Relaxed structures: F-43m BN(100) on P4mm PbTiO3(100)

10 cells of BN(100) on 4 of PbTiO3(100), with [02-1] along [010]; the film is strained by +2.4% and −3.5% in the plane and +0.4% along its normal. The learned potential PET-MAD placed the film on the substrate, for up to three pairs of terminations. DFT then relaxed up to 6 Å on each side of the interface, with the rest of the substrate held and the rest of the film rigid, and the same atoms of each slab alone.

The interface (B80N80O60Pb20Ti20), relaxed in r2SCAN+rVV10:
260
Lattice="7.7907 0 0 0 8.2659 0 0 0 46.08" pbc="T T F"
O 1.945 2.581 6.723
O 5.841 2.581 6.723
Pb 0.01 3.959 6.735
Pb 3.905 3.959 6.735
O 1.945 6.714 6.723
O 5.841 6.714 6.723
Pb 0.01 8.092 6.735
Pb 3.905 8.092 6.735
O 1.941 0.439 8.584
O 5.837 0.439 8.584
Ti 1.952 2.214 8.571
Ti 5.847 2.214 8.571
O 3.893 2.579 8.603
O 7.788 2.579 8.603
O 1.941 4.572 8.584
O 5.837 4.572 8.584
Ti 1.952 6.347 8.571
Ti 5.847 6.347 8.571
O 3.893 6.712 8.603
O 7.788 6.712 8.603
O 1.944 2.558 10.575
O 5.839 2.558 10.575
Pb 0.008 4.118 10.599
Pb 3.903 4.118 10.599
O 1.944 6.691 10.575
O 5.839 6.691 10.575
Pb 0.008 8.251 10.599
Pb 3.903 8.251 10.599
O 1.948 0.443 12.509
O 5.843 0.443 12.509
Ti 1.948 2.231 12.509
Ti 5.843 2.231 12.509
O 0 2.542 12.509
O 3.895 2.542 12.509
O 1.948 4.576 12.509
O 5.843 4.576 12.509
Ti 1.948 6.364 12.509
Ti 5.843 6.364 12.509
O 0 6.676 12.509
O 3.895 6.676 12.509
Pb 0 0.016 14.457
Pb 3.895 0.016 14.457
O 1.948 2.542 14.457
O 5.843 2.542 14.457
Pb 0 4.149 14.457
Pb 3.895 4.149 14.457
O 1.948 6.676 14.457
O 5.843 6.676 14.457
O 1.948 0.443 16.404
O 5.843 0.443 16.404
Ti 1.948 2.231 16.404
Ti 5.843 2.231 16.404
O 0 2.542 16.404
O 3.895 2.542 16.404
O 1.948 4.576 16.404
O 5.843 4.576 16.404
Ti 1.948 6.364 16.404
Ti 5.843 6.364 16.404
O 0 6.676 16.404
O 3.895 6.676 16.404
Pb 0 0.016 18.352
Pb 3.895 0.016 18.352
O 1.948 2.542 18.352
O 5.843 2.542 18.352
Pb 0 4.149 18.352
Pb 3.895 4.149 18.352
O 1.948 6.676 18.352
O 5.843 6.676 18.352
O 1.976 0.43 20.219
Ti 1.956 2.2 20.247
O 0.045 2.517 20.343
O 3.922 2.527 20.258
O 5.856 4.631 20.332
Ti 1.903 6.369 20.336
Ti 5.847 6.455 20.321
O 3.877 6.627 20.297
O 7.745 6.662 20.284
O 5.833 0.425 20.352
Ti 5.849 2.208 20.413
O 1.935 4.543 20.358
Pb 4 4.317 22.036
Pb 7.722 4.331 22.017
Pb 3.763 8.245 22.104
O 1.812 6.716 22.165
O 2.242 2.239 22.292
O 5.887 2.627 22.298
O 5.779 6.71 22.329
Pb 7.691 8.187 22.537
O 1.597 4.167 23.949
O 3.634 5.998 23.968
Ti 2.344 2.221 24.086
O 6.215 4.763 24.13
O 5.477 0.253 24.392
O 2.637 0.404 24.386
O 0.338 2.081 24.38
O 0.059 6.666 24.381
O 3.994 3.273 24.453
Ti 5.214 6.67 24.469
Ti 6.147 3.16 24.689
Ti 1.847 5.682 24.682
B 3.984 4.074 25.6
B 7.395 6.211 25.594
B 2.585 8.01 25.615
B 5.569 0.809 25.676
B 0.673 2.515 25.654
N 2.914 4.774 26.246
N 6.106 6.404 26.249
N 3.697 7.264 26.207
N 4.481 1.467 26.335
N 1.969 2.335 26.25
N 5.193 3.933 26.342
N 6.768 0.667 26.406
N 7.452 3.167 26.357
N 0.609 5.6 26.371
N 1.407 8.067 26.387
B 4.078 0.252 27.213
B 1.692 1.049 27.201
B 4.819 2.647 27.236
B 2.438 3.52 27.173
B 0.155 4.378 27.224
B 5.647 5.179 27.189
B 3.318 6.029 27.157
B 1.014 6.888 27.25
B 6.442 7.701 27.224
B 7.113 1.847 27.276
N 2.9 0.667 28.129
N 0.543 1.477 28.145
N 3.637 3.113 28.107
N 1.324 3.952 28.126
N 6.789 4.789 28.133
N 4.471 5.61 28.087
N 2.156 6.42 28.132
N 7.59 7.263 28.143
N 5.229 8.052 28.136
N 5.985 2.308 28.178
B 0.17 0.236 29.036
B 5.612 1.052 29.042
B 3.276 1.886 29.025
B 0.942 2.709 29.03
B 6.393 3.541 29.038
B 4.055 4.362 29.006
B 1.735 5.194 29.023
B 7.181 6.024 29.029
B 4.843 6.838 29.021
B 2.516 7.673 29.025
N 6.789 0.645 29.94
N 4.452 1.472 29.94
N 2.114 2.299 29.94
N 7.568 3.125 29.94
N 5.231 3.952 29.94
N 2.893 4.778 29.94
N 0.556 5.605 29.94
N 6.01 6.431 29.94
N 3.672 7.258 29.94
N 1.335 8.085 29.94
B 4.062 0.232 30.842
B 1.725 1.059 30.842
B 7.178 1.885 30.842
B 4.841 2.712 30.842
B 2.504 3.539 30.842
B 0.167 4.365 30.842
B 5.62 5.192 30.842
B 3.283 6.018 30.842
B 0.946 6.845 30.842
B 6.399 7.671 30.842
N 2.893 0.645 31.752
N 0.556 1.472 31.752
N 6.01 2.299 31.752
N 3.672 3.125 31.752
N 1.335 3.952 31.752
N 6.789 4.778 31.752
N 4.452 5.605 31.752
N 2.114 6.431 31.752
N 7.568 7.258 31.752
N 5.231 8.085 31.752
B 0.167 0.232 32.654
B 5.62 1.059 32.654
B 3.283 1.885 32.654
B 0.946 2.712 32.654
B 6.399 3.539 32.654
B 4.062 4.365 32.654
B 1.725 5.192 32.654
B 7.178 6.018 32.654
B 4.841 6.845 32.654
B 2.504 7.671 32.654
N 6.789 0.645 33.565
N 4.452 1.472 33.565
N 2.114 2.299 33.565
N 7.568 3.125 33.565
N 5.231 3.952 33.565
N 2.893 4.778 33.565
N 0.556 5.605 33.565
N 6.01 6.431 33.565
N 3.672 7.258 33.565
N 1.335 8.085 33.565
B 4.062 0.232 34.467
B 1.725 1.059 34.467
B 7.178 1.885 34.467
B 4.841 2.712 34.467
B 2.504 3.539 34.467
B 0.167 4.365 34.467
B 5.62 5.192 34.467
B 3.283 6.018 34.467
B 0.946 6.845 34.467
B 6.399 7.671 34.467
N 2.893 0.645 35.378
N 0.556 1.472 35.378
N 6.01 2.299 35.378
N 3.672 3.125 35.378
N 1.335 3.952 35.378
N 6.789 4.778 35.378
N 4.452 5.605 35.378
N 2.114 6.431 35.378
N 7.568 7.258 35.378
N 5.231 8.085 35.378
B 0.167 0.233 36.265
B 5.621 1.059 36.261
B 3.284 1.886 36.265
B 0.947 2.712 36.261
B 6.4 3.539 36.265
B 4.063 4.366 36.261
B 1.726 5.192 36.265
B 7.179 6.019 36.261
B 4.842 6.846 36.265
B 2.505 7.672 36.261
N 6.775 0.651 37.18
N 4.466 1.467 37.18
N 2.101 2.304 37.18
N 7.582 3.12 37.18
N 5.217 3.958 37.18
N 2.908 4.773 37.18
N 0.543 5.611 37.18
N 6.024 6.427 37.18
N 3.659 7.264 37.18
N 1.35 8.08 37.18
B 4.063 0.234 38.089
B 1.726 1.06 38.079
B 7.18 1.887 38.089
B 4.842 2.713 38.079
B 2.505 3.54 38.089
B 0.168 4.366 38.079
B 5.622 5.194 38.089
B 3.284 6.019 38.079
B 0.947 6.847 38.089
B 6.4 7.672 38.079
N 2.903 0.668 39.008
N 0.547 1.452 39.005
N 6.02 2.322 39.008
N 3.664 3.105 39.005
N 1.345 3.975 39.008
N 6.78 4.758 39.005
N 4.462 5.628 39.008
N 2.106 6.411 39.005
N 7.578 7.281 39.008
N 5.222 8.064 39.005
B 0.166 0.234 39.377
B 3.282 1.887 39.377
B 6.399 3.541 39.377
B 1.724 5.194 39.377
B 4.84 6.847 39.377
